Relaxed structures: Cmce LaOS(201) on Fm-3m SrS(100)

1 cell of LaOS(201) on 3 of SrS(100), with [010] along [001]; the film is strained by +2.0% and +1.6% in the plane and −2.0% along its normal. The learned potential PET-MAD placed the film on the substrate, for up to three pairs of terminations. DFT then relaxed up to 6 Å on each side of the interface, with the rest of the substrate held and the rest of the film rigid, and the same atoms of each slab alone.

The interface (18 La, 18 O, 36 S and 18 Sr atoms), relaxed in r2SCAN+rVV10:
90
Lattice="4.2603 4.2603 0 -8.5205 4.2603 0 0 0 50.4" pbc="T T F"
S 0.004 0.003 6.877
Sr -2.126 2.133 6.923
S -4.257 4.264 6.877
S 0.004 4.264 6.877
Sr -6.387 6.393 6.923
Sr -2.126 6.393 6.923
Sr 0.005 0.004 9.865
S -2.127 2.134 9.88
S 2.133 2.134 9.88
Sr -4.255 4.264 9.865
Sr 0.005 4.264 9.865
S -2.127 6.395 9.88
S 0 0 12.887
Sr -2.13 2.13 12.887
Sr 2.13 2.13 12.887
S -4.26 4.26 12.887
S 0 4.26 12.887
Sr -2.13 6.39 12.887
Sr 0 0 15.899
S -2.13 2.13 15.899
S 2.13 2.13 15.899
Sr -4.26 4.26 15.899
Sr 0 4.26 15.899
S -2.13 6.39 15.899
Sr -2.136 2.121 18.914
S -4.229 4.27 18.876
S -0.017 4.267 18.871
Sr -6.384 6.368 18.873
Sr -2.12 6.429 18.947
S 4.249 4.249 18.96
Sr 0.067 4.121 21.736
S 2.078 2.1 21.765
Sr -4.259 4.463 21.883
S -2.218 2.196 21.963
Sr 4.209 4.261 22.085
S -1.98 6.386 22.133
O -4.254 4.235 24.262
S 2.351 4.542 24.549
La 0.009 6.328 24.546
S 2.17 2.828 25.779
La -3.621 5.279 26.079
O -1.165 5.068 26.193
O -3.221 2.912 26.477
La -0.866 2.541 26.659
S -7.76 4.041 26.844
S -5.975 4.447 27.903
La -0.02 5.942 28.212
O -1.88 1.388 28.496
O 0.196 3.543 28.491
La 2.661 3.293 28.784
S -3.129 5.857 29.066
S -3.417 4.048 30.095
La -0.712 2.395 30.377
O 1.698 2.15 30.68
O 3.84 4.287 30.676
La -6.577 3.986 30.974
S -0.634 5.528 31.229
S -3.1 1.562 32.275
La 2.843 3.1 32.532
O -5.43 4.932 32.83
O -3.311 7.055 32.834
La -3.023 4.688 33.128
S -0.32 3.043 33.409
S -0.564 1.195 34.414
La -6.379 3.803 34.697
O -3.969 3.557 35
O -1.827 5.694 34.995
La 0.537 5.393 35.293
S 2.219 2.675 35.548
S -4.507 7.229 36.594
La -2.824 4.507 36.851
O -2.577 2.079 37.15
O -0.458 4.202 37.153
La -0.17 1.835 37.448
S -5.987 4.45 37.729
S -2.033 6.895 38.774
La 0.734 5.236 39.033
O -1.101 0.735 39.29
O 1.05 2.82 39.368
La -5.135 6.812 39.551
S -3.462 4.049 39.851
S -1.636 4.413 40.858
La -0.011 1.755 41.164
O -4.118 7.842 41.403
O -6.018 5.495 41.63
La -5.933 3.077 41.78
S 1.223 5.761 42.062
S 1.016 3.967 43.15
La -4.93 6.765 43.224
O -2.82 6.851 43.571

The strained slab of Cmce LaOS(201) alone (18 La, 18 O and 18 S atoms), relaxed in r2SCAN+rVV10:
54
Lattice="4.2603 4.2603 0 -8.5205 4.2603 0 0 0 33.6" pbc="T T F"
S -1.546 0.878 7.078
O -4.283 4.047 7.214
La 0.063 6.185 7.492
S 1.897 3.979 8.635
La -3.675 5.163 8.977
O -1.316 5.089 9.108
O -3.27 2.849 9.433
La -0.956 2.451 9.592
S -7.82 4.082 9.759
S -6.028 4.48 10.816
La -0.065 5.874 11.131
O 0.224 3.494 11.376
O -1.921 1.407 11.535
La 2.665 3.323 11.738
S -3.154 5.859 11.989
S -3.417 4.051 13.029
La -0.712 2.398 13.312
O 1.698 2.152 13.615
O 3.84 4.289 13.61
La -6.577 3.988 13.908
S -0.635 5.53 14.163
S -3.1 1.564 15.209
La 2.843 3.102 15.466
O -5.43 4.934 15.764
O -3.311 7.057 15.768
La -3.024 4.691 16.063
S -0.32 3.045 16.343
S -0.564 1.198 17.349
La -6.379 3.805 17.631
O -3.969 3.559 17.934
O -1.828 5.696 17.93
La 0.536 5.395 18.227
S 2.218 2.677 18.483
S -4.507 7.231 19.529
La -2.825 4.509 19.785
O -2.577 2.081 20.084
O -0.458 4.204 20.088
La -0.171 1.837 20.382
S -5.988 4.452 20.663
S -2.034 6.897 21.709
La 0.734 5.239 21.968
O -1.102 0.737 22.225
O 1.05 2.822 22.302
La -5.135 6.814 22.485
S -3.463 4.052 22.785
S -1.637 4.416 23.792
La -0.012 1.757 24.098
O -4.118 7.844 24.338
O -6.019 5.497 24.565
La -5.934 3.079 24.714
S 1.222 5.763 24.996
S 1.016 3.969 26.084
La -4.931 6.768 26.158
O -2.821 6.854 26.505
